Relaxed surfaces of CsWTa3N16Si8 (P-6m2)

Miller indices refer to the conventional cell with roughly a = 5.9 Å, c = 12.7 Å. A slab's termination, or an adsorbate's site, needn't be the most stable one. Unless it was free, the lattice is the bulk crystal's, which may come from another functional.

A (0001) slab with O added as an adsorbate (2 Cs, 32 N, 1 O, 16 Si, 6 Ta and 2 W atoms), relaxed in r2SCAN with the first 49 atoms held:
59
Lattice="5.8707 0 0 0 10.1683 0 0 0 29.2189" pbc="T T F"
Cs 0 10.167 7.253
N 1.457 0.838 9.842
N 4.414 0.838 9.842
N 2.935 3.386 9.838
N 1.469 5.934 9.844
N 4.401 5.934 9.844
N 0 8.492 9.849
N 0 3.379 9.855
N 2.935 8.484 9.869
Si 0 1.709 10.424
Si 2.935 1.704 10.376
Si 1.469 4.238 10.374
Si 4.401 4.238 10.374
Si 0 6.77 10.371
Si 2.935 6.772 10.386
Si 1.475 9.317 10.435
Si 4.396 9.317 10.435
N 0 1.685 12.117
N 2.935 1.684 12.072
N 1.466 4.233 12.087
N 4.405 4.233 12.087
N 0 6.791 12.072
N 2.935 6.789 12.098
N 1.467 9.325 12.128
N 4.404 9.325 12.128
Ta 0 5.118 13.337
W 2.935 5.083 13.337
Ta 2.935 0.033 13.382
Ta 1.497 2.523 13.355
Ta 4.374 2.523 13.355
Ta 1.438 7.608 13.364
Ta 4.432 7.608 13.364
W 0 10.167 13.382
N 0 1.705 14.621
N 2.935 1.707 14.647
N 1.469 4.24 14.591
N 4.402 4.24 14.591
N 0 6.768 14.647
N 2.935 6.769 14.602
N 1.47 9.317 14.632
N 4.401 9.317 14.632
Si 0 1.688 16.333
Si 2.935 1.686 16.347
Si 1.46 4.233 16.284
Si 4.41 4.233 16.284
Si 0 6.788 16.343
Si 2.935 6.793 16.295
Si 1.466 9.322 16.345
Si 4.405 9.322 16.345
N 0 3.396 16.822
N 1.469 0.853 16.863
N 4.402 0.853 16.863
N 2.935 3.403 16.899
N 1.482 5.922 16.861
N 4.389 5.922 16.86
N 0 8.472 16.88
N 2.935 8.463 16.865
O 2.935 3.53 18.334
Cs 2.926 5.84 19.695

A (0001) slab with O added as an adsorbate (2 Cs, 32 N, 1 O, 16 Si, 6 Ta and 2 W atoms, net moment 2 μB), relaxed in r2SCAN with the first 49 atoms held:
59
Lattice="5.8707 0 0 0 10.1683 0 0 0 29.2189" pbc="T T F"
Cs 0 10.167 7.253
N 1.457 0.838 9.842
N 4.414 0.838 9.842
N 2.935 3.386 9.838
N 1.469 5.934 9.844
N 4.401 5.934 9.844
N 0 8.492 9.849
N 0 3.379 9.855
N 2.935 8.484 9.869
Si 0 1.709 10.424
Si 2.935 1.704 10.376
Si 1.469 4.238 10.374
Si 4.401 4.238 10.374
Si 0 6.77 10.371
Si 2.935 6.772 10.386
Si 1.475 9.317 10.435
Si 4.396 9.317 10.435
N 0 1.685 12.117
N 2.935 1.684 12.072
N 1.466 4.233 12.087
N 4.405 4.233 12.087
N 0 6.791 12.072
N 2.935 6.789 12.098
N 1.467 9.325 12.128
N 4.404 9.325 12.128
Ta 0 5.118 13.337
W 2.935 5.083 13.337
Ta 2.935 0.033 13.382
Ta 1.497 2.523 13.355
Ta 4.374 2.523 13.355
Ta 1.438 7.608 13.364
Ta 4.432 7.608 13.364
W 0 10.167 13.382
N 0 1.705 14.621
N 2.935 1.707 14.647
N 1.469 4.24 14.591
N 4.402 4.24 14.591
N 0 6.768 14.647
N 2.935 6.769 14.602
N 1.47 9.317 14.632
N 4.401 9.317 14.632
Si 0 1.688 16.333
Si 2.935 1.686 16.347
Si 1.46 4.233 16.284
Si 4.41 4.233 16.284
Si 0 6.788 16.343
Si 2.935 6.793 16.295
Si 1.466 9.322 16.345
Si 4.405 9.322 16.345
N 1.466 0.846 16.843
N 4.405 0.846 16.843
N 0 3.392 16.797
N 2.935 3.399 16.821
N 1.477 5.929 16.821
N 4.394 5.929 16.821
N 0 8.477 16.845
N 2.935 8.47 16.829
Cs 2.955 5.213 19.945
O 0.02 5.233 20.252

A (0001) slab with O added as an adsorbate (2 Cs, 32 N, 1 O, 16 Si, 6 Ta and 2 W atoms), relaxed in r2SCAN with the first 49 atoms held:
59
Lattice="5.8707 0 0 0 10.1683 0 0 0 29.2189" pbc="T T F"
Cs 0 10.167 7.253
N 1.457 0.838 9.842
N 4.414 0.838 9.842
N 2.935 3.386 9.838
N 1.469 5.934 9.844
N 4.401 5.934 9.844
N 0 8.492 9.849
N 0 3.379 9.855
N 2.935 8.484 9.869
Si 0 1.709 10.424
Si 2.935 1.704 10.376
Si 1.469 4.238 10.374
Si 4.401 4.238 10.374
Si 0 6.77 10.371
Si 2.935 6.772 10.386
Si 1.475 9.317 10.435
Si 4.396 9.317 10.435
N 0 1.685 12.117
N 2.935 1.684 12.072
N 1.466 4.233 12.087
N 4.405 4.233 12.087
N 0 6.791 12.072
N 2.935 6.789 12.098
N 1.467 9.325 12.128
N 4.404 9.325 12.128
Ta 0 5.118 13.337
W 2.935 5.083 13.337
Ta 2.935 0.033 13.382
Ta 1.497 2.523 13.355
Ta 4.374 2.523 13.355
Ta 1.438 7.608 13.364
Ta 4.432 7.608 13.364
W 0 10.167 13.382
N 0 1.705 14.621
N 2.935 1.707 14.647
N 1.469 4.24 14.591
N 4.402 4.24 14.591
N 0 6.768 14.647
N 2.935 6.769 14.602
N 1.47 9.317 14.632
N 4.401 9.317 14.632
Si 0 1.688 16.333
Si 2.935 1.686 16.347
Si 1.46 4.233 16.284
Si 4.41 4.233 16.284
Si 0 6.788 16.343
Si 2.935 6.793 16.295
Si 1.466 9.322 16.345
Si 4.405 9.322 16.345
N 0 3.394 16.819
N 2.935 3.398 16.829
N 4.396 5.949 16.849
N 1.462 0.83 16.869
N 4.409 0.83 16.868
N 1.475 5.951 16.856
N 2.934 8.469 16.869
N 0.002 8.468 16.961
O 0.029 8.367 18.409
Cs 2.549 7.517 19.689

A (0001) slab (2 Cs, 32 N, 16 Si, 6 Ta and 2 W atoms), relaxed in r2SCAN with the first 49 atoms held:
58
Lattice="5.8707 0 0 0 10.1683 0 0 0 29.2189" pbc="T T F"
Cs 0 10.167 7.253
N 1.457 0.838 9.842
N 4.414 0.838 9.842
N 2.935 3.386 9.838
N 1.469 5.934 9.844
N 4.401 5.934 9.844
N 0 8.492 9.849
N 0 3.379 9.855
N 2.935 8.484 9.869
Si 0 1.709 10.424
Si 2.935 1.704 10.376
Si 1.469 4.238 10.374
Si 4.401 4.238 10.374
Si 0 6.77 10.371
Si 2.935 6.772 10.386
Si 1.475 9.317 10.435
Si 4.396 9.317 10.435
N 0 1.685 12.117
N 2.935 1.684 12.072
N 1.466 4.233 12.087
N 4.405 4.233 12.087
N 0 6.791 12.072
N 2.935 6.789 12.098
N 1.467 9.325 12.128
N 4.404 9.325 12.128
Ta 0 5.118 13.337
W 2.935 5.083 13.337
Ta 2.935 0.033 13.382
Ta 1.497 2.523 13.355
Ta 4.374 2.523 13.355
Ta 1.438 7.608 13.364
Ta 4.432 7.608 13.364
W 0 10.167 13.382
N 0 1.705 14.621
N 2.935 1.707 14.647
N 1.469 4.24 14.591
N 4.402 4.24 14.591
N 0 6.768 14.647
N 2.935 6.769 14.602
N 1.47 9.317 14.632
N 4.401 9.317 14.632
Si 0 1.688 16.333
Si 2.935 1.686 16.347
Si 1.46 4.233 16.284
Si 4.41 4.233 16.284
Si 0 6.788 16.343
Si 2.935 6.793 16.295
Si 1.466 9.322 16.345
Si 4.405 9.322 16.345
N 1.466 0.85 16.875
N 4.405 0.85 16.875
N 0 3.4 16.851
N 2.935 3.407 16.869
N 1.478 5.923 16.877
N 4.392 5.923 16.877
N 0 8.471 16.882
N 2.935 8.464 16.864
Cs 2.935 5.063 19.468
